Relaxed surfaces of BiIn2O5 (C2/c)

Miller indices refer to the conventional cell with roughly a = 11.1 Å, b = 5.8 Å, c = 7.8 Å, beta = 110.9°. A slab's termination, or an adsorbate's site, needn't be the most stable one. Unless it was free, the lattice is the bulk crystal's, which may come from another functional.

A (10-1) slab with N added as an adsorbate (Bi8In16NO40), relaxed in RPBE with the first 34 atoms held:
65
Lattice="11.1675 0 0 0 11.6391 0 0 0 21.8846" pbc="T T F"
O 1.682 1.021 6.275
O 7.265 1.888 6.275
O 3.243 3.77 6.915
O 8.548 4.802 6.91
O 2.964 9.747 6.91
O 8.827 10.778 6.915
In 6.685 0.077 7.192
In 1.102 2.833 7.192
O 4.889 6.762 7.436
O 10.473 7.787 7.436
In 6.625 5.667 7.515
In 1.042 8.882 7.515
O 4.665 0.853 7.603
O 10.249 2.057 7.603
O 0.616 4.842 7.712
Bi 2.762 5.672 7.748
Bi 8.346 8.877 7.748
O 6.199 9.707 7.712
Bi 2.688 0.041 7.81
Bi 8.271 2.868 7.81
O 6.337 3.788 8.416
O 0.753 10.761 8.416
In 10.05 0.044 8.475
In 4.466 2.865 8.475
In 10.05 5.864 8.475
In 4.466 8.685 8.475
O 7.848 0.895 8.827
O 2.264 2.015 8.827
O 7.848 6.714 8.827
O 2.264 7.835 8.827
O 9.022 4.097 9.692
O 3.438 4.632 9.692
O 9.022 9.916 9.692
O 3.438 10.452 9.692
O 10.19 1.024 10.444
O 4.612 1.91 10.443
O 10.127 6.817 10.422
O 4.659 7.795 10.396
In 8.042 0.176 10.945
In 7.993 5.829 10.933
In 2.433 8.689 10.944
In 2.38 2.802 10.966
O 6.189 10.795 10.956
O 0.585 3.958 11.197
O 0.609 9.731 11.433
Bi 4.21 0.008 11.516
Bi 9.81 2.972 11.57
O 6.229 4.854 11.624
Bi 4.078 5.672 11.566
Bi 9.732 8.811 11.596
In 5.882 8.872 11.707
O 2.203 0.798 11.776
O 7.81 2.118 11.806
O 7.67 7.847 11.848
O 2.086 6.776 11.857
In 0.156 0.081 12.076
In 5.754 2.824 12.111
In 0.124 5.938 12.075
O 3.679 3.742 12.416
O 9.344 4.838 12.431
O 3.947 9.682 12.388
O 9.259 10.711 12.399
O 5.169 1.014 13.051
O 10.735 1.848 13.062
N 10.55 7.664 13.226

A (10-1) slab with N added as an adsorbate (Bi8In16NO40), relaxed in RPBE with the first 34 atoms held:
65
Lattice="11.1675 0 0 0 11.6391 0 0 0 21.8846" pbc="T T F"
O 1.682 1.021 6.275
O 7.265 1.888 6.275
O 3.243 3.77 6.915
O 8.548 4.802 6.91
O 2.964 9.747 6.91
O 8.827 10.778 6.915
In 6.685 0.077 7.192
In 1.102 2.833 7.192
O 4.889 6.762 7.436
O 10.473 7.787 7.436
In 6.625 5.667 7.515
In 1.042 8.882 7.515
O 4.665 0.853 7.603
O 10.249 2.057 7.603
O 0.616 4.842 7.712
Bi 2.762 5.672 7.748
Bi 8.346 8.877 7.748
O 6.199 9.707 7.712
Bi 2.688 0.041 7.81
Bi 8.271 2.868 7.81
O 6.337 3.788 8.416
O 0.753 10.761 8.416
In 10.05 0.044 8.475
In 4.466 2.865 8.475
In 10.05 5.864 8.475
In 4.466 8.685 8.475
O 7.848 0.895 8.827
O 2.264 2.015 8.827
O 7.848 6.714 8.827
O 2.264 7.835 8.827
O 9.022 4.097 9.692
O 3.438 4.632 9.692
O 9.022 9.916 9.692
O 3.438 10.452 9.692
O 10.234 6.778 10.368
O 4.76 7.595 10.359
O 10.19 0.979 10.475
O 4.49 2.208 10.64
In 8.069 0.115 10.92
In 2.318 2.608 10.873
In 8.088 5.901 10.924
In 2.292 8.751 10.912
O 0.712 3.842 11.172
O 6.26 10.714 11.193
Bi 4.09 5.82 11.395
O 6.236 5.009 11.528
Bi 9.806 2.953 11.65
Bi 9.694 8.899 11.615
Bi 4.133 11.473 11.613
O 0.626 9.753 11.681
In 0.254 5.785 11.788
In 5.883 8.754 11.789
O 2.082 0.798 11.883
O 7.749 2.015 11.869
In 5.969 3.007 11.946
O 2.015 6.837 11.868
O 7.621 7.736 12.003
In 0.08 0.128 12.226
O 3.895 9.396 12.345
O 9.529 5.021 12.468
O 9.243 10.794 12.481
O 10.67 1.889 13.224
O 3.635 3.672 13.387
O 5.296 2.476 14.033
N 4.162 3.011 14.312
